Relaxed structures: I4/mmm SnF4(001) on P-4m2 Ga2AsP(100) [zincblende (110)]

4 cells of SnF4(001) on 3 of Ga2AsP(100), with [110] along [001]; the film is strained by +2.1% and −3.3% in the plane and +0.4% along its normal. The learned potential PET-MAD placed the film on the substrate, for up to three pairs of terminations. DFT then relaxed up to 6 Å on each side of the interface, with the rest of the substrate held and the rest of the film rigid, and the same atoms of each slab alone.

The interface (18 As, 80 F, 36 Ga, 18 P and 20 Sn atoms), relaxed in r2SCAN+rVV10:
172
Lattice="0 5.5611 0 -11.7367 0 0 0 0 56" pbc="T T F"
As -7.824 0.17 6.561
As -3.912 0.17 6.561
As 0 0.17 6.561
Ga -9.781 4.547 7.296
Ga -5.869 4.547 7.296
Ga -1.956 4.547 7.296
Ga -11.73 1.435 8.683
Ga -7.818 1.435 8.683
Ga -3.906 1.435 8.683
P -9.775 2.784 8.83
P -5.863 2.784 8.83
P -1.951 2.784 8.83
As -11.733 0.038 10.723
As -7.821 0.038 10.723
As -3.908 0.038 10.723
Ga -9.776 4.15 10.78
Ga -5.864 4.15 10.78
Ga -1.952 4.15 10.78
Ga -7.824 1.439 12.708
Ga -3.912 1.439 12.708
Ga 0 1.439 12.708
P -9.781 2.781 12.708
P -5.868 2.781 12.708
P -1.956 2.781 12.708
As -7.824 0 14.664
As -3.912 0 14.664
As 0 0 14.664
Ga -9.781 4.122 14.664
Ga -5.868 4.122 14.664
Ga -1.956 4.122 14.664
Ga -7.824 1.439 16.62
Ga -3.912 1.439 16.62
Ga 0 1.439 16.62
P -9.781 2.781 16.62
P -5.868 2.781 16.62
P -1.956 2.781 16.62
As -7.824 0 18.576
As -3.912 0 18.576
As 0 0 18.576
Ga -9.781 4.122 18.576
Ga -5.868 4.122 18.576
Ga -1.956 4.122 18.576
Ga -7.824 1.439 20.532
Ga -3.912 1.439 20.532
Ga 0 1.439 20.532
P -9.781 2.781 20.532
P -5.868 2.781 20.532
P -1.956 2.781 20.532
As -7.824 0 22.488
As -3.912 0 22.488
As 0 0 22.488
Ga -9.781 4.122 22.488
Ga -5.868 4.122 22.488
Ga -1.956 4.122 22.488
Ga 0 1.462 24.426
P -9.768 2.783 24.427
P -1.968 2.783 24.428
Ga -7.806 1.426 24.477
Ga -3.929 1.425 24.478
P -5.867 2.798 24.468
As 0.001 0.01 26.368
Ga -9.79 4.129 26.392
Ga -1.945 4.128 26.394
As -7.815 5.525 26.445
As -3.922 5.523 26.446
Ga -5.869 4.056 26.535
Ga 0.001 1.795 27.976
Ga -7.899 1.686 28.153
Ga -3.838 1.682 28.157
P -9.804 2.981 28.417
P -1.933 2.977 28.417
P -5.868 2.769 28.503
F -0.013 4.843 30.022
F -8.483 0.995 30.15
F -3.287 0.992 30.151
F -5.901 5.21 30.207
F -10.283 2.949 31.652
F -1.496 2.948 31.653
F -7.377 3.026 31.66
F -4.401 3.029 31.662
Sn -5.891 4.436 31.945
Sn -0.021 4.388 31.871
F -10.27 0.222 32.002
F -1.512 0.222 31.995
Sn -8.79 1.589 31.994
Sn -2.99 1.591 31.996
F -7.387 0.194 32.319
F -4.397 0.197 32.316
F -5.894 4.155 33.822
F -0.022 4.239 33.758
F -0.025 1.549 33.933
F -5.891 1.56 33.941
F -8.872 1.781 33.876
F -2.908 1.779 33.88
F -8.867 4.42 33.938
F -2.914 4.42 33.938
F -10.294 0.209 35.829
F -7.358 0.21 35.83
F -4.426 0.209 35.829
F -1.489 0.21 35.83
Sn -5.89 1.601 35.831
Sn -0.022 1.601 35.831
F -10.292 2.991 35.83
F -7.36 2.989 35.829
F -4.423 2.991 35.83
F -1.491 2.989 35.829
Sn -8.824 4.382 35.831
Sn -2.956 4.382 35.831
F -8.826 1.602 37.745
F -5.892 1.598 37.732
F -2.958 1.602 37.745
F -0.024 1.598 37.732
F -8.826 4.378 37.732
F -5.892 4.382 37.745
F -2.958 4.378 37.732
F -0.024 4.382 37.745
F -10.292 0.21 39.647
F -7.36 0.209 39.646
F -4.423 0.21 39.647
F -1.491 0.209 39.646
Sn -8.824 1.601 39.647
Sn -2.956 1.601 39.647
F -10.294 2.989 39.646
F -7.358 2.991 39.647
F -4.426 2.989 39.646
F -1.489 2.991 39.647
Sn -5.89 4.382 39.647
Sn -0.022 4.382 39.647
F -8.826 1.598 41.549
F -2.958 1.598 41.549
F -5.892 4.378 41.549
F -0.024 4.378 41.549
F -5.892 1.602 41.561
F -0.024 1.602 41.561
F -8.826 4.382 41.561
F -2.958 4.382 41.561
F -10.294 0.209 43.462
F -7.358 0.21 43.463
F -4.426 0.209 43.462
F -1.489 0.21 43.463
Sn -5.89 1.601 43.464
Sn -0.022 1.601 43.464
F -10.292 2.991 43.463
F -7.36 2.989 43.462
F -4.423 2.991 43.463
F -1.491 2.989 43.462
Sn -8.824 4.382 43.464
Sn -2.956 4.382 43.464
F -5.894 1.602 45.356
F -0.026 1.602 45.356
F -8.829 4.383 45.356
F -2.96 4.383 45.356
F -8.831 1.599 45.485
F -2.962 1.599 45.485
F -5.896 4.38 45.485
F -0.028 4.38 45.485
F -10.293 0.203 47.39
F -7.354 0.205 47.394
F -4.425 0.203 47.39
F -1.486 0.205 47.394
Sn -8.824 1.592 47.377
Sn -2.955 1.592 47.377
F -10.289 2.985 47.394
F -7.359 2.984 47.39
F -4.42 2.985 47.394
F -1.49 2.984 47.39
Sn -5.889 4.372 47.377
Sn -0.021 4.372 47.377
F -8.826 1.594 49.254
F -2.958 1.594 49.254
F -5.892 4.374 49.254
F -0.024 4.374 49.254

The strained slab of I4/mmm SnF4(001) alone (80 F and 20 Sn atoms), relaxed in r2SCAN+rVV10:
100
Lattice="0 5.5611 0 -11.7367 0 0 0 0 33.6" pbc="T T F"
F -8.852 1.604 7.224
F -2.984 1.604 7.226
F -5.913 4.389 7.226
F -0.046 4.388 7.225
F -7.505 0.087 9.073
F -1.637 0.087 9.073
F -10.439 0.344 9.077
F -4.571 0.345 9.078
Sn -8.849 1.606 9.096
Sn -2.981 1.606 9.098
F -7.26 2.868 9.072
F -1.392 2.868 9.072
F -10.194 3.124 9.074
F -4.326 3.124 9.076
Sn -5.915 4.387 9.098
Sn -0.047 4.386 9.097
F -8.848 1.609 10.986
F -2.98 1.609 10.988
F -5.918 4.388 10.987
F -0.05 4.388 10.987
F -5.915 1.609 11.115
F -0.048 1.61 11.115
F -8.851 4.391 11.115
F -2.983 4.391 11.115
F -10.318 0.221 13.003
F -7.382 0.223 13.003
F -4.45 0.221 13.003
F -1.514 0.223 13.003
Sn -5.915 1.614 13.004
Sn -0.046 1.614 13.004
F -10.316 3.003 13.003
F -7.384 3.002 13.003
F -4.448 3.003 13.003
F -1.516 3.002 13.003
Sn -8.849 4.394 13.004
Sn -2.98 4.394 13.004
F -8.851 1.614 14.918
F -5.916 1.61 14.905
F -2.982 1.614 14.918
F -0.048 1.61 14.905
F -8.851 4.391 14.905
F -5.916 4.395 14.918
F -2.982 4.391 14.905
F -0.048 4.395 14.918
F -10.316 0.223 16.82
F -7.384 0.221 16.819
F -4.448 0.223 16.82
F -1.516 0.221 16.819
Sn -8.849 1.614 16.821
Sn -2.98 1.614 16.821
F -10.318 3.002 16.819
F -7.382 3.003 16.82
F -4.45 3.002 16.819
F -1.514 3.003 16.82
Sn -5.915 4.394 16.821
Sn -0.046 4.394 16.821
F -8.851 1.61 18.722
F -5.916 1.614 18.735
F -2.982 1.61 18.722
F -0.048 1.614 18.735
F -8.851 4.395 18.735
F -5.916 4.391 18.722
F -2.982 4.395 18.735
F -0.048 4.391 18.722
F -10.318 0.221 20.636
F -7.382 0.223 20.637
F -4.45 0.221 20.636
F -1.514 0.223 20.637
Sn -5.915 1.614 20.637
Sn -0.046 1.614 20.637
F -10.316 3.003 20.637
F -7.384 3.002 20.636
F -4.448 3.003 20.637
F -1.516 3.002 20.636
Sn -8.849 4.394 20.637
Sn -2.98 4.394 20.637
F -5.919 1.615 22.529
F -0.05 1.615 22.529
F -8.853 4.395 22.529
F -2.985 4.395 22.529
F -8.855 1.611 22.658
F -2.987 1.611 22.658
F -5.921 4.392 22.658
F -0.052 4.392 22.658
F -10.317 0.215 24.564
F -7.379 0.217 24.567
F -4.449 0.215 24.564
F -1.51 0.217 24.567
Sn -8.848 1.604 24.55
Sn -2.98 1.604 24.55
F -10.313 2.998 24.567
F -7.383 2.996 24.564
F -4.445 2.998 24.567
F -1.515 2.996 24.564
Sn -5.914 4.385 24.55
Sn -0.046 4.385 24.55
F -8.851 1.606 26.428
F -2.982 1.606 26.428
F -5.917 4.386 26.428
F -0.048 4.386 26.428

The interface (18 As, 80 F, 36 Ga, 18 P and 20 Sn atoms), relaxed in r2SCAN+rVV10:
172
Lattice="0 5.5611 0 -11.7367 0 0 0 0 57.6" pbc="T T F"
P -9.78 2.947 7.06
P -5.868 2.947 7.06
P -1.956 2.947 7.06
Ga -7.826 1.808 7.601
Ga -3.914 1.808 7.601
Ga -0.001 1.808 7.601
Ga -9.775 4.116 9.128
Ga -5.863 4.116 9.128
Ga -1.951 4.116 9.128
As -11.732 5.553 9.171
As -7.82 5.553 9.171
As -3.907 5.553 9.171
Ga -11.735 1.444 11.142
Ga -7.823 1.444 11.142
Ga -3.91 1.444 11.142
P -9.779 2.796 11.129
P -5.867 2.796 11.129
P -1.955 2.796 11.129
As -7.824 0 13.089
As -3.912 0 13.089
As 0 0 13.089
Ga -9.781 4.122 13.089
Ga -5.868 4.122 13.089
Ga -1.956 4.122 13.089
Ga -7.824 1.439 15.046
Ga -3.912 1.439 15.046
Ga 0 1.439 15.046
P -9.781 2.781 15.046
P -5.868 2.781 15.046
P -1.956 2.781 15.046
As -7.824 0 17.002
As -3.912 0 17.002
As 0 0 17.002
Ga -9.781 4.122 17.002
Ga -5.868 4.122 17.002
Ga -1.956 4.122 17.002
Ga -7.824 1.439 18.958
Ga -3.912 1.439 18.958
Ga 0 1.439 18.958
P -9.781 2.781 18.958
P -5.868 2.781 18.958
P -1.956 2.781 18.958
As -7.824 0 20.914
As -3.912 0 20.914
As 0 0 20.914
Ga -9.781 4.122 20.914
Ga -5.868 4.122 20.914
Ga -1.956 4.122 20.914
Ga -7.824 1.439 22.87
Ga -3.912 1.439 22.87
Ga 0 1.439 22.87
P -9.781 2.781 22.87
P -5.868 2.781 22.87
P -1.956 2.781 22.87
As -3.916 0.029 24.85
Ga -9.777 4.137 24.809
Ga -5.875 4.138 24.809
Ga -1.956 4.147 24.795
As -11.735 0.029 24.851
As -7.825 0.034 24.864
P -1.958 2.795 26.744
P -9.783 2.767 26.758
P -5.867 2.771 26.758
Ga -7.824 1.417 26.924
Ga -3.904 1.435 26.881
Ga -0.012 1.434 26.883
Ga -9.801 4.523 28.298
Ga -5.85 4.526 28.302
Ga -1.959 4.553 28.283
As -7.827 0.121 29.02
As -3.906 0.196 28.997
As -0.007 0.191 28.998
F -1.886 1.923 31.282
F -7.738 2.038 31.432
F -10.539 4.311 31.375
F -4.949 4.295 31.385
F -3.346 0.349 33.001
F -0.386 0.371 32.995
F -9.193 0.363 33.107
F -6.268 0.386 33.107
Sn -1.876 1.755 33.162
F -3.341 3.149 33.23
F -0.427 3.168 33.215
Sn -10.667 4.533 33.248
Sn -7.741 1.772 33.297
Sn -4.819 4.532 33.255
F -9.229 3.132 33.393
F -6.278 3.155 33.404
F -1.873 1.658 35.047
F -10.727 4.636 35.132
F -4.764 4.637 35.138
F -7.744 1.664 35.182
F -10.697 1.783 35.167
F -4.796 1.783 35.167
F -7.751 4.53 35.169
F -1.877 4.511 35.166
F -9.215 0.37 37.064
F -6.279 0.371 37.065
F -3.347 0.37 37.064
F -0.41 0.371 37.065
Sn -10.68 1.762 37.066
Sn -4.811 1.762 37.066
F -9.213 3.152 37.065
F -6.281 3.15 37.064
F -3.345 3.152 37.065
F -0.412 3.15 37.064
Sn -7.746 4.543 37.066
Sn -1.877 4.543 37.066
F -10.681 1.759 38.967
F -7.747 1.763 38.98
F -4.813 1.759 38.967
F -1.879 1.763 38.98
F -10.682 4.543 38.98
F -7.747 4.539 38.967
F -4.813 4.543 38.98
F -1.879 4.539 38.967
F -9.213 0.371 40.882
F -6.281 0.37 40.881
F -3.345 0.371 40.882
F -0.412 0.37 40.881
Sn -7.746 1.762 40.883
Sn -1.877 1.762 40.883
F -9.215 3.15 40.881
F -6.279 3.152 40.882
F -3.347 3.15 40.881
F -0.41 3.152 40.882
Sn -10.68 4.543 40.883
Sn -4.811 4.543 40.883
F -10.682 1.763 42.797
F -7.747 1.759 42.784
F -4.813 1.763 42.797
F -1.879 1.759 42.784
F -10.681 4.539 42.784
F -7.747 4.543 42.797
F -4.813 4.539 42.784
F -1.879 4.543 42.797
F -9.215 0.37 44.698
F -6.279 0.371 44.698
F -3.347 0.37 44.698
F -0.41 0.371 44.698
Sn -10.68 1.762 44.699
Sn -4.811 1.762 44.699
F -9.213 3.152 44.698
F -6.281 3.15 44.698
F -3.345 3.152 44.698
F -0.412 3.15 44.698
Sn -7.746 4.543 44.699
Sn -1.877 4.543 44.699
F -10.684 1.763 46.591
F -4.816 1.763 46.591
F -7.75 4.544 46.591
F -1.881 4.544 46.591
F -7.752 1.76 46.72
F -1.883 1.76 46.72
F -10.686 4.54 46.72
F -4.818 4.54 46.72
F -9.214 0.364 48.626
F -6.276 0.366 48.629
F -3.346 0.364 48.626
F -0.407 0.366 48.629
Sn -7.745 1.753 48.612
Sn -1.877 1.753 48.612
F -9.21 3.146 48.629
F -6.28 3.145 48.626
F -3.341 3.146 48.629
F -0.411 3.145 48.626
Sn -10.679 4.533 48.612
Sn -4.811 4.533 48.612
F -7.748 1.754 50.49
F -1.879 1.754 50.49
F -10.682 4.535 50.49
F -4.813 4.535 50.49
